Relaxed surfaces of Mn3Si (I4/mmm)

Miller indices refer to the conventional cell with roughly a = 3.7 Å, c = 7.1 Å. A slab's termination, or an adsorbate's site, needn't be the most stable one. Unless it was free, the lattice is the bulk crystal's, which may come from another functional.

A (101) slab (12 Mn and 4 Si atoms, net moment 6.8 μB), relaxed in r2SCAN with the first 6 atoms held:
16
Lattice="3.6923 0 0 -1.8462 3.983 0 0 0 26.549" pbc="T T F"
Mn 0 3.835 11.23
Si 0 1.416 12.048
Mn 1.846 2.979 12.866
Mn 1.846 0.56 13.683
Mn 0 2.124 14.501
Si 1.846 3.687 15.319
Mn 0 0.019 6.916
Mn 1.846 1.554 7.895
Si 0 3.118 8.765
Mn 0 0.686 9.575
Mn 1.846 2.265 10.397
Mn 1.846 1.267 16.125
Mn 0 2.839 16.965
Mn 0 0.448 17.819
Si 1.846 1.939 18.562
Mn 0 3.5 19.411
